Relaxed point defects in TmNbO4 (C2/c)

Each is one defect in a periodic cell, named by the atoms that it adds and removes. Nearby atoms may have rearranged, and its site needn't be the most stable one. Unless it was free, the lattice is the bulk crystal's, which may come from another functional.

Nb in place of one O atom (Nb11O39Tm10, charge -2, atomic moments summing to 2.5 μB), loosely relaxed in r2SCAN:
60
Lattice="7.1293 5.411 3.7506 7.1293 -5.411 3.7506 3.2799 5.411 -7.4935" pbc="T T T"
O 4.004 5.089 -6.472
O 5.724 3.013 -4.924
Tm 7.701 3.917 -4.891
O 6.008 5.694 -4.919
Nb 4.276 4.209 -4.771
O 2.793 3.048 -4.512
O 7.607 2.349 -3.052
O 11.215 7.76 -3.08
Tm 9.486 1.156 -2.977
O 11.495 5.054 -2.859
Nb 6.088 1.245 -2.802
Nb 9.584 6.82 -2.797
Nb 9.553 4.165 -2.729
O 7.626 5.092 -2.749
O 4.615 2.372 -2.467
O 7.955 7.756 -2.506
O 11.139 2.488 -2.307
O 6.343 0.441 -1.095
O 9.651 5.726 -1.076
Tm 7.82 -1.407 -0.952
Nb 14.956 4.101 -0.988
O 9.411 0.365 -0.878
Tm 4.347 3.969 -0.9
O 13.378 2.989 -0.79
O 13.029 5.761 -0.766
Tm 11.518 4.113 -0.722
Nb 7.522 4.685 -0.705
O 2.676 0.325 -0.647
O 6.366 3.191 -0.431
O 11.068 2.297 0.552
O 11.427 -0.384 0.721
O 4.233 2.288 0.684
O 14.968 4.993 0.749
O 4.857 -0.423 0.809
Tm 13.149 1.344 0.829
Nb 9.65 1.103 0.897
O 7.826 -0.292 1.036
Tm 6.212 1.388 0.957
Nb 2.477 1.508 0.97
O 8.272 5.194 1.075
O 11.347 5.177 1.144
Tm 9.713 6.821 1.054
O 8.273 2.319 1.25
O 12.924 3.189 2.331
O 9.817 0.229 2.657
O 6.022 2.89 2.7
O 9.45 -2.491 2.784
Nb 8.021 -1.192 2.773
O 12.846 0.402 2.788
Tm 8.062 3.988 2.853
Nb 11.481 4.261 2.892
O 6.458 -2.484 2.98
O 6.19 0.212 3.046
O 10.059 3.068 3.11
O 14.877 2.421 4.361
Nb 13.504 1.075 4.641
Tm 9.889 1.333 4.663
O 11.341 -0.465 4.841
O 11.818 2.228 4.91
O 13.366 0.082 6.404

Nb in place of one Tm atom (Nb11O40Tm9, charge +1, atomic moments summing to 0.9 μB), relaxed in r2SCAN:
60
Lattice="7.1293 5.411 3.7506 7.1293 -5.411 3.7506 3.2799 5.411 -7.4935" pbc="T T T"
O 3.902 5.084 -6.41
O 5.709 3.077 -4.98
O 6.11 5.715 -4.861
Tm 7.764 4.006 -4.698
Nb 4.239 4.215 -4.693
O 2.768 3.11 -4.336
O 7.611 2.226 -3.197
O 11.022 7.711 -3.101
O 11.47 5.047 -2.93
Nb 6.058 1.204 -2.798
Nb 9.56 1.372 -2.806
Nb 9.56 6.573 -2.806
O 7.65 5.046 -2.682
O 4.583 2.317 -2.5
O 8.099 7.711 -2.51
O 11.51 2.227 -2.414
O 9.305 3.05 -1.383
O 6.279 0.316 -1.11
O 9.732 5.716 -1.07
Tm 7.867 -1.397 -0.941
Tm 4.356 4.02 -0.934
Tm 11.358 4.006 -0.915
Nb 7.855 4.214 -0.948
Nb 14.884 4.214 -0.92
O 2.433 0.316 -0.76
O 9.451 0.414 -0.843
O 5.992 5.718 -0.799
O 13.012 5.715 -0.751
O 6.407 3.052 -0.679
O 13.413 3.078 -0.633
O 4.128 2.316 0.632
O 11.12 2.319 0.628
O 4.574 -0.338 0.776
O 11.53 -0.335 0.784
O 8.028 5.057 0.799
O 15.221 5.084 0.797
Nb 2.654 1.204 0.929
Nb 9.666 1.176 0.942
Tm 6.179 1.372 0.927
Tm 13.175 1.371 0.929
Tm 9.662 6.784 0.955
O 7.813 -0.353 1.081
O 11.267 5.073 1.105
O 8.214 2.323 1.238
O 5.946 3.109 2.465
O 12.959 3.077 2.48
O 9.436 -2.358 2.558
O 9.851 0.307 2.681
Nb 7.988 -1.197 2.828
Tm 7.975 4.014 2.822
Nb 11.486 4.193 2.815
O 6.11 0.305 2.951
O 10.013 3.078 3.151
O 6.539 -2.362 3.262
O 14.757 2.323 4.395
Nb 13.304 1.176 4.69
Tm 9.795 1.371 4.704
O 11.44 -0.336 4.848
O 11.85 2.318 5.006
O 13.522 0.413 6.475

Nb in place of one Tm atom (Nb25O96Tm23, charge +2), relaxed in r2SCAN:
144
Lattice="0.3417 -5.411 11.2426 -7.0154 10.822 -0.0031 -7.0154 -10.822 -0.0031" pbc="T T T"
O -6.396 -3.103 0.625
O -2.716 2.166 0.602
O -9.908 2.329 0.619
O -6.397 7.738 0.631
O -5.952 -5.774 0.804
O -9.508 -0.309 0.79
O -2.302 -0.33 0.792
O -5.974 5.077 0.782
Nb -7.863 -9.437 0.932
Nb -7.864 -4.225 0.938
Tm -11.374 -4.035 0.924
Tm -4.353 -4.035 0.943
Nb -11.352 1.201 0.92
Nb -4.376 1.201 0.947
Tm -7.864 1.39 0.935
Nb -7.864 6.603 0.929
O -9.777 -5.774 1.071
O -13.424 -0.331 1.071
O -6.22 -0.309 1.082
O -9.752 5.077 1.079
O -9.332 -3.103 1.247
O -2.314 -3.084 1.235
O -5.819 2.33 1.244
O -5.996 -8.657 1.271
O -8.105 -7.744 2.348
O -11.604 -2.318 2.474
O -4.584 -2.313 2.485
O -8.096 3.105 2.481
O -11.22 0.32 2.63
O -4.133 0.332 2.631
O -7.684 -5.093 2.666
O -7.663 5.766 2.664
O -8.021 -10.304 2.813
Tm -6.07 -6.786 2.821
Nb -9.564 -6.59 2.809
Tm -9.56 -1.39 2.808
Tm -2.558 -1.391 2.799
Nb -13.064 -1.2 2.78
Nb -6.059 -1.198 2.81
Tm -6.06 4.042 2.815
Nb -9.575 4.216 2.805
O -7.949 0.333 2.949
O -4.045 -7.755 3.043
O -11.431 -5.089 2.961
O -4.442 -5.079 2.963
O -3.996 3.066 3.05
O -7.525 -2.323 3.122
O -0.531 -2.261 3.147
O -6.312 -8.489 4.338
O -6.277 2.318 4.345
O -9.796 -3.092 4.37
O -2.782 -3.082 4.374
O -5.925 -11.133 4.493
O -2.357 -5.751 4.533
O -9.365 -5.75 4.543
O -5.831 -0.335 4.52
Nb -7.776 -9.602 4.677
Nb -11.261 -4.217 4.691
Nb -4.241 -4.22 4.693
Tm -7.75 -4.021 4.694
Nb -7.757 1.206 4.67
Tm -11.273 1.401 4.661
Tm -4.242 1.399 4.673
Tm -7.758 6.815 4.68
O -6.141 -5.744 4.836
O -9.666 -0.329 4.815
O -2.565 -0.302 4.79
O -6.14 5.083 4.834
O -9.219 -8.454 4.966
O -12.724 -3.075 4.978
O -5.707 -3.09 5.006
O -9.232 2.331 4.974
O -4.479 -7.719 6.222
O -7.979 -2.309 6.247
O -0.961 -2.299 6.247
O -4.479 3.111 6.231
O -7.556 -10.45 6.399
O -11.077 -5.061 6.431
O -4.033 -5.064 6.429
O -7.549 0.349 6.393
Tm -5.941 -12.187 6.537
Nb -9.451 -1.184 6.544
Nb -2.425 -1.167 6.544
Tm -9.45 -6.78 6.571
Tm -2.435 -6.788 6.562
Nb -5.937 -6.589 6.572
Tm -5.931 -1.382 6.553
Nb -5.943 4.238 6.565
O -7.832 -5.059 6.726
O -4.3 0.345 6.68
O -11.362 0.355 6.681
O -7.834 5.782 6.704
O -7.406 -7.716 6.87
O -10.92 -2.305 6.882
O -3.879 -2.303 6.889
O -7.41 3.109 6.859
O -9.674 -8.5 8.108
O -6.149 -3.079 8.14
O -13.187 -3.045 8.137
O -9.682 2.335 8.124
O -5.72 -5.737 8.302
O -9.259 -0.322 8.271
O -2.216 -0.339 8.283
O -5.805 5.107 8.317
Nb -4.13 -9.629 8.417
Tm -7.632 -9.426 8.43
Nb -7.626 -4.199 8.446
Nb -0.598 -4.196 8.432
Tm -11.147 -4.009 8.439
Tm -4.11 -4.014 8.446
Nb -4.124 1.192 8.422
Tm -7.631 1.398 8.416
O -6.031 -11.164 8.573
O -9.554 -5.741 8.596
O -2.445 -5.726 8.615
O -6.003 -0.337 8.574
O -5.591 -8.499 8.748
O -5.587 2.326 8.734
O -9.11 -3.088 8.764
O -2.057 -3.081 8.777
O -7.861 -7.731 9.996
O -7.839 3.147 9.961
O -11.393 -2.347 10.062
O -4.322 -2.344 10.069
O -3.92 0.333 10.149
O -3.963 -10.5 10.151
O -7.438 -5.075 10.165
Nb -5.822 -11.999 10.306
Tm -5.825 -6.799 10.308
Nb -9.327 -6.607 10.306
Nb -2.32 -6.612 10.326
O -0.348 -4.894 10.296
Tm -9.329 -1.366 10.291
Tm -2.298 -1.379 10.298
Nb -5.81 -1.197 10.301
Tm -5.813 4.018 10.31
O -7.721 0.354 10.436
O -7.703 -10.503 10.454
O -11.254 -5.08 10.479
O -4.165 -5.09 10.479
O -10.802 -7.724 10.624
O -3.782 -7.727 10.637
O -7.29 -2.305 10.625
O -7.281 -13.155 10.767

One O vacancy (Nb24O95Tm24, charge +2), loosely relaxed in r2SCAN:
143
Lattice="0.3417 -5.411 11.2426 -7.0154 10.822 -0.0031 -7.0154 -10.822 -0.0031" pbc="T T T"
O -6.415 -3.117 0.605
O -9.894 2.313 0.612
O -2.916 2.33 0.603
O -6.412 7.761 0.679
Tm -7.877 -9.342 0.803
O -5.974 -5.759 0.803
O -9.489 -0.326 0.804
O -5.985 5.087 0.781
Tm -11.375 -4.04 0.935
Tm -4.375 -4.048 0.927
O -2.41 -0.306 0.868
Tm -7.856 1.393 0.934
Nb -7.876 6.603 0.923
Nb -7.869 -4.243 0.974
Nb -11.362 1.222 0.984
Nb -4.368 1.193 0.959
O -9.759 -5.777 1.108
O -6.247 -0.34 1.09
O -9.758 5.067 1.072
O -5.841 -8.484 1.227
O -9.331 -3.102 1.234
O -2.343 -3.11 1.258
O -13.53 -0.288 1.326
O -5.834 2.319 1.258
O -8.138 -7.861 2.538
O -11.555 -2.359 2.482
O -4.64 -2.358 2.498
O -8.1 3.105 2.493
O -7.683 -5.138 2.689
O -11.219 0.286 2.684
O -4.158 0.313 2.684
O -7.681 5.779 2.662
Tm -6.063 -6.821 2.804
Nb -9.563 -6.637 2.83
Tm -2.668 -1.474 2.795
Tm -9.55 -1.404 2.81
Nb -6.092 -1.198 2.818
Tm -6.071 4.044 2.813
Nb -9.572 4.224 2.806
Nb -13.044 -1.284 2.868
O -11.464 -5.08 2.959
O -4.451 -5.094 2.96
O -7.936 0.318 2.963
O -4.015 -7.761 3.09
O -7.533 -2.359 3.122
O -4.042 3.087 3.108
O -0.61 -2.223 3.156
O -6.282 -8.54 4.293
O -9.793 -3.101 4.386
O -2.82 -3.067 4.398
O -6.294 2.32 4.37
O -6.123 -11.076 4.51
O -2.376 -5.736 4.539
O -5.84 -0.356 4.54
O -9.4 -5.749 4.551
Nb -11.275 -4.212 4.672
Nb -4.265 -4.245 4.689
Tm -7.77 -4.055 4.706
O -2.263 -0.172 4.702
Nb -7.76 1.192 4.689
Tm -11.25 1.374 4.662
Tm -4.265 1.417 4.659
Tm -7.779 6.826 4.679
O -6.142 -5.772 4.839
O -9.664 -0.355 4.829
O -6.156 5.108 4.835
O -12.736 -3.013 4.903
O -9.302 -8.413 5.017
O -5.731 -3.127 5.013
O -9.232 2.313 4.988
Nb -7.731 -9.425 5.081
O -4.489 -7.736 6.207
O -0.98 -2.288 6.245
O -7.983 -2.346 6.254
O -4.512 3.097 6.267
O -11.098 -5.056 6.414
O -4.086 -5.098 6.428
O -7.556 0.325 6.403
Tm -5.941 -1.406 6.549
Nb -9.458 -1.223 6.549
Nb -2.424 -1.135 6.527
Tm -5.947 -12.223 6.573
O -7.513 -10.483 6.616
Tm -9.507 -6.768 6.588
Tm -2.445 -6.804 6.565
Nb -5.932 -6.612 6.558
O -4.227 0.331 6.63
Nb -5.97 4.238 6.561
O -7.411 -7.889 6.659
O -7.843 -5.152 6.739
O -11.395 0.328 6.67
O -7.866 5.762 6.692
O -3.866 -2.289 6.839
O -10.937 -2.333 6.875
O -7.429 3.099 6.876
O -9.671 -8.52 8.117
O -13.203 -3.098 8.093
O -6.161 -3.118 8.093
O -9.704 2.293 8.09
O -5.759 -5.787 8.285
O -2.248 -0.38 8.285
O -9.276 -0.347 8.266
O -5.771 5.068 8.303
Nb -4.15 -9.655 8.412
Nb -7.641 -4.218 8.443
Nb -0.638 -4.228 8.425
Tm -4.128 -4.027 8.44
Nb -4.141 1.188 8.407
Tm -7.655 1.388 8.417
Tm -11.172 -4.029 8.456
O -5.995 -0.328 8.536
O -6 -11.165 8.615
Tm -7.641 -9.441 8.563
O -2.514 -5.772 8.599
O -9.597 -5.739 8.631
O -5.61 -8.497 8.721
O -9.116 -3.102 8.741
O -2.107 -3.122 8.769
O -5.603 2.312 8.76
O -7.869 -7.698 9.986
O -11.366 -2.335 9.993
O -4.38 -2.307 9.974
O -7.892 3.084 10.011
O -3.931 0.354 10.142
O -3.943 -10.491 10.157
O -7.423 -5.057 10.162
O -0.433 -5.087 10.162
Nb -5.801 -12.024 10.32
Tm -5.819 -6.799 10.319
Nb -9.358 -6.61 10.339
Tm -9.328 -1.387 10.292
Tm -2.346 -1.391 10.303
Nb -5.836 -1.173 10.287
Tm -5.864 4.006 10.333
Nb -2.316 -6.579 10.353
O -7.711 0.339 10.43
O -7.74 -10.502 10.488
O -4.193 -5.069 10.47
O -7.309 -13.137 10.582
O -10.83 -7.73 10.625
O -3.782 -7.71 10.65
O -11.344 -5.087 10.56
O -7.292 -2.312 10.601

Tm in place of one Nb atom (Nb23O96Tm25, charge -2), relaxed in r2SCAN:
144
Lattice="0.3417 -5.411 11.2426 -7.0154 10.822 -0.0031 -7.0154 -10.822 -0.0031" pbc="T T T"
O -2.875 2.313 0.585
O -9.911 2.353 0.64
O -6.417 7.721 0.61
O -6.204 -2.884 0.748
O -5.941 -5.727 0.808
O -2.429 -0.356 0.805
O -9.515 -0.257 0.771
O -5.994 5.061 0.777
Tm -7.866 -9.446 0.942
Tm -7.863 -4.15 0.939
Tm -11.365 -3.984 0.925
Tm -4.358 -3.983 0.947
Nb -11.382 1.215 0.926
Nb -4.34 1.201 0.947
Tm -7.857 1.399 0.929
Nb -7.861 6.568 0.933
O -9.789 -5.731 1.069
O -9.519 -2.882 1.12
O -13.304 -0.347 1.071
O -6.201 -0.264 1.097
O -9.721 5.066 1.091
O -5.803 2.345 1.235
O -5.84 -8.502 1.289
O -2.29 -3.104 1.27
O -8.122 -7.787 2.506
O -11.666 -2.324 2.532
O -8.07 3.079 2.499
O -4.498 -2.33 2.611
O -11.212 0.333 2.65
Nb -6.075 -1.318 2.71
O -4.094 0.355 2.655
O -7.642 5.737 2.674
Tm -6.096 -6.781 2.824
Nb -9.505 -6.545 2.8
O -7.752 -5.209 2.808
Tm -9.602 -1.424 2.752
Tm -2.515 -1.391 2.825
Nb -13.093 -1.166 2.816
Tm -6.008 4.016 2.804
Nb -9.55 4.194 2.807
O -7.987 0.297 2.906
O -7.924 -10.492 2.977
O -11.47 -5.055 2.952
O -4.436 -5.076 2.969
O -4.016 -7.725 3.138
O -7.573 -2.401 3.08
O -3.975 3.117 3.141
O -0.502 -2.322 3.167
O -6.268 2.263 4.338
O -6.277 -8.511 4.382
O -9.809 -3.118 4.37
O -2.744 -3.114 4.417
O -5.897 -0.424 4.447
O -2.333 -5.771 4.534
O -5.848 -11.164 4.558
O -9.472 -5.772 4.614
Nb -7.743 1.134 4.627
Nb -7.742 -9.636 4.709
Nb -11.247 -4.272 4.711
Nb -4.237 -4.224 4.69
Tm -7.779 -4.091 4.692
Tm -11.245 1.373 4.671
Tm -4.232 1.373 4.655
Tm -7.729 6.775 4.684
O -9.641 -0.361 4.801
O -2.621 -0.355 4.831
O -6.111 5.031 4.839
O -6.116 -5.775 4.866
O -9.217 -8.535 5.045
O -12.718 -3.143 5.039
O -5.738 -3.142 5.003
O -9.194 2.284 4.972
O -4.452 -7.753 6.237
O -7.991 -2.334 6.234
O -0.951 -2.338 6.258
O -4.47 3.061 6.258
O -7.543 -10.515 6.421
O -4.027 -5.093 6.41
O -7.548 0.314 6.38
Tm -2.421 -6.823 6.545
O -11.081 -5.097 6.481
Tm -5.958 -1.415 6.517
Nb -9.453 -1.201 6.533
Nb -2.443 -1.236 6.544
Tm -5.916 -12.232 6.556
Tm -9.452 -6.824 6.615
Nb -5.925 -6.637 6.578
Nb -5.927 4.199 6.578
O -7.853 -5.113 6.735
O -11.298 0.321 6.668
O -4.355 0.312 6.67
O -7.822 5.734 6.693
O -7.399 -7.755 6.881
O -3.924 -2.35 6.855
O -10.901 -2.341 6.883
O -7.407 3.083 6.859
O -9.659 -8.564 8.114
O -13.178 -3.119 8.099
O -6.188 -3.133 8.109
O -9.665 2.28 8.069
O -5.721 -5.77 8.291
O -9.246 -0.369 8.276
O -2.277 -0.376 8.253
O -5.767 5.054 8.309
Nb -4.12 -9.664 8.426
Tm -7.611 -9.498 8.445
Nb -0.625 -4.225 8.421
Tm -4.135 -4.04 8.429
Nb -4.143 1.168 8.406
Tm -7.644 1.361 8.408
O -5.907 -11.172 8.53
O -2.507 -5.753 8.549
Nb -7.637 -4.277 8.474
Tm -11.149 -4.037 8.473
O -6.032 -0.369 8.555
O -5.575 -8.521 8.743
O -9.497 -5.833 8.679
O -2.093 -3.097 8.731
O -5.62 2.29 8.702
O -9.109 -3.151 8.783
O -7.811 -7.81 10.034
O -11.401 -2.289 9.99
O -4.356 -2.32 9.966
O -7.865 3.086 9.951
O -3.946 0.333 10.141
O -3.895 -10.464 10.173
O -7.378 -5.113 10.195
O -0.456 -5.079 10.154
Nb -5.881 -11.965 10.33
O -7.645 -10.626 10.315
Nb -2.288 -6.577 10.294
Tm -9.361 -1.391 10.304
Tm -2.28 -1.375 10.303
Nb -5.826 -1.206 10.293
Tm -5.857 4.018 10.302
Tm -5.778 -6.835 10.358
Nb -9.312 -6.731 10.41
O -7.723 0.33 10.432
O -10.89 -7.735 10.514
O -11.294 -5.051 10.47
O -4.166 -5.081 10.455
O -7.269 -13.201 10.618
O -3.714 -7.739 10.575
O -7.301 -2.328 10.611
